Relaxed surfaces of InGaSb2 (P-4m2)

Miller indices refer to the conventional cell with roughly a = 4.5 Å, c = 6.4 Å. A slab's termination, or an adsorbate's site, needn't be the most stable one. Unless it was free, the lattice is the bulk crystal's, which may come from another functional.

A (100) slab (4 Ga, 4 In and 8 Sb atoms), relaxed in r2SCAN+rVV10 with the first 8 atoms held:
16
Lattice="4.455 0 0 0 6.3459 0 0 0 29.9324" pbc="T T F"
Ga 2.227 3.173 11.625
Sb 0 4.649 11.625
In 0 0 13.852
Sb 2.227 1.697 13.852
Ga 2.227 3.173 16.08
Sb 0 4.649 16.08
In 0 0 18.307
Sb 2.227 1.697 18.307
Sb 0 4.794 6.848
Ga 2.227 3.607 7.703
In 0 6.263 9.289
Sb 2.227 1.635 9.454
Sb 0 4.607 20.534
Ga 2.227 3.114 20.584
In 0 0.441 22.251
Sb 2.227 1.934 22.974

A (112) slab (7 Ga, 7 In and 14 Sb atoms), relaxed in r2SCAN+rVV10:
28
Lattice="6.3003 0 0 0 8.9423 0 0 0 27.9086" pbc="T T F"
Sb 4.743 2.151 6.884
Sb 4.479 6.878 7.064
In 5.91 4.557 7.715
Ga 5.945 0.001 7.822
In 3.289 2.301 9.323
Ga 3.269 6.738 9.444
Sb 1.707 8.908 9.451
Sb 1.675 4.601 9.584
Sb 4.821 6.686 11.632
In 0.065 0.088 11.734
Ga 0.087 4.515 11.744
Sb 4.766 2.389 11.753
Sb 1.664 4.47 13.887
Sb 1.664 0.163 14.022
Ga 3.237 2.316 13.954
In 3.244 6.787 13.954
Ga 0.087 0.117 16.165
Sb 4.766 2.243 16.155
In 0.065 4.544 16.174
Sb 4.821 6.889 16.276
Sb 1.675 0.032 18.324
Sb 1.707 4.666 18.457
Ga 3.269 6.837 18.465
In 3.289 2.332 18.585
Ga 5.945 4.632 20.087
In 5.91 0.076 20.194
Sb 4.479 6.697 20.845
Sb 4.743 2.481 21.024

A (210) slab (14 Ga, 14 In and 28 Sb atoms), relaxed in r2SCAN+rVV10:
56
Lattice="9.9616 0 0 0 12.6918 0 0 0 28.2863" pbc="T T F"
Sb 2.794 11.628 7.23
Sb 4.458 1.212 7.883
Sb 4.723 7.894 7.903
Ga 7.144 8.786 8.132
In 9.045 6.957 8.614
In 0.482 12.281 8.583
Sb 7.878 4.452 8.873
Ga 3.264 9.74 9.14
Sb 7.978 11.083 9.192
Ga 3.115 2.595 9.638
In 5.938 6.272 9.945
In 5.898 0.138 10.09
Sb 1.106 8.257 10.06
Sb 0.747 1.769 10.305
Ga 8.765 3.468 11.147
Sb 3.97 4.612 11.139
Ga 9.002 9.58 11.205
Sb 4.103 11.028 11.285
In 1.955 6.398 12.017
Sb 6.927 1.79 12.121
Sb 6.968 8.009 12.055
In 2.022 0 12.176
Sb 9.946 4.731 13.14
Ga 4.931 3.182 13.188
Ga 5.062 9.496 13.205
Sb 9.953 11.051 13.196
In 7.957 0.104 14.131
Sb 3.013 8.032 14.078
Sb 2.964 1.686 14.209
In 7.981 6.45 14.155
Ga 0.915 3.15 15.081
Sb 5.985 4.705 15.09
Ga 1.046 9.528 15.098
Sb 5.993 11.077 15.146
In 3.955 6.346 16.11
Sb 8.971 1.663 16.232
Sb 9.012 8.136 16.166
In 4.022 0.052 16.269
Sb 1.874 4.682 17.001
Ga 6.936 3.234 17.081
Ga 7.174 9.814 17.139
Sb 2.007 10.958 17.147
Sb 5.23 8.115 17.981
Sb 4.87 1.911 18.226
In 0.079 6.484 18.196
In 0.039 12.618 18.341
Ga 2.862 8.941 18.649
Ga 2.713 3.395 19.146
Sb 7.961 4.737 19.094
Sb 8.061 10.798 19.413
In 6.894 0.611 19.672
In 5.495 5.935 19.703
Ga 8.794 2.44 20.154
Sb 1.254 1.548 20.384
Sb 1.519 7.557 20.404
Sb 3.183 5.282 21.056

A (110) slab (10 Ga, 10 In and 20 Sb atoms), relaxed in r2SCAN+rVV10:
40
Lattice="6.3003 0 0 0 12.6918 0 0 0 30.0907" pbc="T T F"
Sb 5.358 5.248 7.184
Sb 0.942 7.444 7.184
In 3.15 0 7.954
In 3.15 6.346 8.637
Ga 5.972 3.747 9.235
Ga 0.329 8.945 9.235
Sb 4.575 1.672 10.146
Sb 1.725 11.02 10.146
Sb 1.788 4.647 10.46
Sb 4.513 8.045 10.46
In 0 0 11.688
In 0 6.346 11.882
Ga 3.235 3.056 12.004
Ga 3.065 9.636 12.004
Sb 1.546 1.625 13.447
Sb 4.754 11.066 13.447
Sb 4.773 4.623 13.499
Sb 1.528 8.068 13.499
Ga 0.069 3.173 15.045
In 3.15 6.346 15.021
Ga 6.231 9.519 15.045
In 3.15 0 15.07
Sb 4.773 1.722 16.592
Sb 1.546 4.72 16.644
Sb 4.754 7.971 16.644
Sb 1.528 10.969 16.592
Ga 3.235 3.29 18.087
Ga 3.065 9.402 18.087
In 0 0 18.209
In 0 6.346 18.403
Sb 1.788 1.699 19.63
Sb 4.513 10.993 19.63
Sb 4.575 4.674 19.945
Sb 1.725 8.018 19.945
Ga 5.972 2.599 20.855
Ga 0.329 10.092 20.855
In 3.15 0 21.453
In 3.15 6.346 22.136
Sb 5.358 1.098 22.907
Sb 0.942 11.594 22.907
